Relaxed crystal structures

Mn2NbGa (Cmcm), relaxed in r2SCAN:
{"group": "Cmcm", "cell": {"a": 5.67, "b": 9.628, "c": 4.456}, "sites": [["Mn", "8g", 0.233, 0.0937, 0.25], ["Nb", "4c", 0, 0.365, 0.25], ["Ga", "4c", 0, 0.8307, 0.25]]}

Mn2NbGa (Fm-3m), relaxed in OFR2:
{"group": "Fm-3m", "cell": {"a": 5.946}, "sites": [["Mn", "8c", 0.25, 0.25, 0.25], ["Nb", "4b", 0.5, 0.5, 0.5], ["Ga", "4a", 0, 0, 0]]}
